Relaxed structures from a DFT study of one Mn atom on free-standing monolayer h-BN with a four-atom hole (one B and its three neighbours)

They can include metastable forms and reference structures, such as a clean host or a free molecule. Learned potentials proposed many of the starting structures, and made any amorphous part.

A slab (B35MnN33, net moment 1 μB), relaxed in r2SCAN+rVV10:
69
Lattice="14.9964 0 0 -7.4982 12.9873 0 0 0 14" pbc="T T F"
N 2.287 1.368 0.035
N 4.912 1.425 0.035
N 7.478 1.435 0.034
N 10.041 1.437 0.032
N 12.637 1.422 0.032
B 3.618 2.108 0.036
B 6.197 2.139 0.035
B 8.756 2.145 0.033
B 11.321 2.139 0.03
B -1.089 2.17 0.03
B 1.028 2.15 0.033
N -1.238 3.607 0.026
N 1.197 3.589 0.032
N 3.687 3.562 0.037
N 6.214 3.584 0.037
N 8.741 3.59 0.032
N 11.263 3.587 0.027
B 2.457 4.305 0.034
B 4.956 4.295 0.038
B 7.478 4.306 0.035
B 9.997 4.308 0.028
B 12.499 4.32 0.024
B -0.017 4.36 0.027
N 4.976 5.749 0.039
N -2.508 5.769 0.021
N -0.013 5.79 0.024
N 2.476 5.756 0.034
N 7.481 5.755 0.036
N 9.987 5.758 0.026
B -1.266 6.505 0.021
B 1.24 6.503 0.028
B 3.729 6.479 0.038
B 6.232 6.481 0.039
B 8.733 6.483 0.031
B 11.236 6.489 0.022
N -3.764 7.935 0.021
N -1.262 7.945 0.019
N 1.243 7.945 0.028
N 3.739 7.926 0.039
N 6.245 7.938 0.041
N 8.732 7.937 0.031
B -2.515 8.662 0.02
B -0.009 8.668 0.024
B 2.496 8.665 0.034
B 4.989 8.652 0.042
B 7.494 8.675 0.037
B 9.982 8.662 0.026
N -5.008 10.104 0.026
N -2.512 10.104 0.022
N -0.007 10.112 0.025
N 2.501 10.11 0.034
N 4.99 10.093 0.042
N 7.503 10.163 0.038
B -3.764 10.816 0.025
B -1.265 10.828 0.025
B 1.25 10.832 0.03
B 3.756 10.831 0.038
B 6.208 10.842 0.041
B -6.201 10.908 0.032
N -3.845 12.256 0.03
N -1.288 12.27 0.029
N 1.264 12.274 0.032
N 3.826 12.275 0.036
Mn 7.391 12.438 0.036
B -5.193 12.86 0.034
B 5.163 12.93 0.035
B -2.574 12.973 0.031
B -0.013 12.981 0.031
B 2.549 12.982 0.033

A slab (B35MnN33, net moment 1 μB), relaxed in r2SCAN+rVV10:
69
Lattice="14.9964 0 0 -7.4982 12.9873 0 0 0 14" pbc="T T F"
Mn 14.575 0.344 0.02
N 2.414 1.31 0.016
N 4.977 1.418 0.015
N 7.495 1.438 0.017
N 10.01 1.435 0.023
N 12.552 1.387 0.027
B 1.121 2.03 0.022
B 3.694 2.091 0.015
B 11.267 2.139 0.027
B -1.208 2.169 0.02
B 6.234 2.154 0.017
B 8.75 2.161 0.022
N 1.223 3.514 0.021
N -1.249 3.598 0.023
N 3.726 3.552 0.017
N 6.24 3.601 0.019
N 8.745 3.609 0.025
N 11.254 3.588 0.029
B 0.008 4.298 0.021
B 2.474 4.267 0.017
B 4.981 4.31 0.018
B 7.492 4.337 0.023
B 9.999 4.328 0.027
B 12.5 4.319 0.027
N 0.011 5.745 0.019
N 2.504 5.734 0.015
N -2.499 5.765 0.026
N 5.006 5.771 0.018
N 7.498 5.792 0.024
N 9.993 5.782 0.027
B -3.747 6.497 0.026
B -1.238 6.472 0.02
B 1.261 6.468 0.015
B 3.754 6.486 0.015
B 6.256 6.529 0.021
B 8.744 6.526 0.026
N -3.747 7.943 0.023
N -1.235 7.917 0.016
N 1.267 7.916 0.011
N 3.776 7.946 0.013
N 6.28 7.999 0.021
N 8.744 7.991 0.026
B -2.483 8.64 0.018
B 0.017 8.639 0.012
B 2.516 8.647 0.01
B -4.994 8.685 0.024
B 5.028 8.708 0.015
B 7.519 8.778 0.024
N -4.984 10.134 0.023
N -2.473 10.082 0.015
N 0.017 10.086 0.01
N 2.512 10.09 0.009
N 5.043 10.167 0.012
N 7.544 10.299 0.024
B -3.71 10.8 0.018
B -1.228 10.809 0.012
B 1.265 10.812 0.01
B 3.756 10.818 0.013
B -6.146 10.999 0.022
B 6.242 11.032 0.015
N -3.752 12.234 0.016
N -1.245 12.253 0.012
N 1.259 12.258 0.012
N 3.76 12.251 0.02
B -5.071 12.823 0.019
B 5.052 12.884 0.028
B -2.504 12.968 0.014
B 0.005 12.978 0.013
B 2.514 12.977 0.018

A slab (B35MnN33, net moment 1 μB), relaxed in r2SCAN+rVV10:
69
Lattice="14.9964 0 0 -7.4982 12.9873 0 0 0 14" pbc="T T F"
Mn -0.001 0 7.01
N 2.31 1.335 7.012
N 12.683 1.335 7.007
N 4.937 1.429 7.016
N 7.497 1.443 7.019
N 10.056 1.429 7.016
B -1.047 2.128 7
B 1.043 2.129 7.009
B 3.641 2.103 7.016
B 11.353 2.103 7.007
B 6.219 2.153 7.02
B 8.774 2.153 7.017
N -1.215 3.577 6.992
N 1.212 3.577 7.007
N 3.705 3.562 7.021
N 6.235 3.6 7.022
N 8.759 3.6 7.013
N 11.288 3.562 6.998
B -2.472 4.3 6.989
B -0.002 4.342 6.996
B 2.469 4.3 7.015
B 4.973 4.311 7.023
B 7.497 4.329 7.017
B 10.02 4.31 7.001
N -2.497 5.757 6.98
N -0.002 5.778 6.992
N 2.493 5.757 7.015
N 4.997 5.772 7.024
N 7.497 5.786 7.014
N 9.996 5.772 6.993
B -3.749 6.495 6.982
B -1.253 6.492 6.983
B 1.25 6.492 7.004
B 3.746 6.495 7.022
B 6.251 6.524 7.019
B 8.742 6.524 7.001
N -3.761 7.948 6.976
N -1.254 7.935 6.981
N 1.25 7.935 7.006
N 3.758 7.948 7.024
N 6.265 7.996 7.018
N 8.728 7.996 6.996
B -5.011 8.698 6.984
B -2.503 8.657 6.978
B -0.002 8.658 6.995
B 2.5 8.657 7.017
B 5.008 8.698 7.022
B 7.497 8.782 7.007
N -5.009 10.148 6.985
N -2.496 10.098 6.982
N -0.002 10.104 7.001
N 2.493 10.098 7.021
N 5.005 10.148 7.022
N 7.497 10.317 7.006
B -3.74 10.816 6.987
B -1.252 10.825 6.995
B 1.248 10.825 7.014
B 3.736 10.816 7.022
B -6.179 11.018 6.997
B 6.176 11.019 7.013
N -3.795 12.249 6.998
N 3.792 12.249 7.02
N -1.267 12.269 7.006
N 1.263 12.269 7.018
B -5.134 12.828 7.004
B 5.131 12.827 7.013
B -2.541 12.976 7.006
B -0.002 12.985 7.015
B 2.538 12.976 7.019
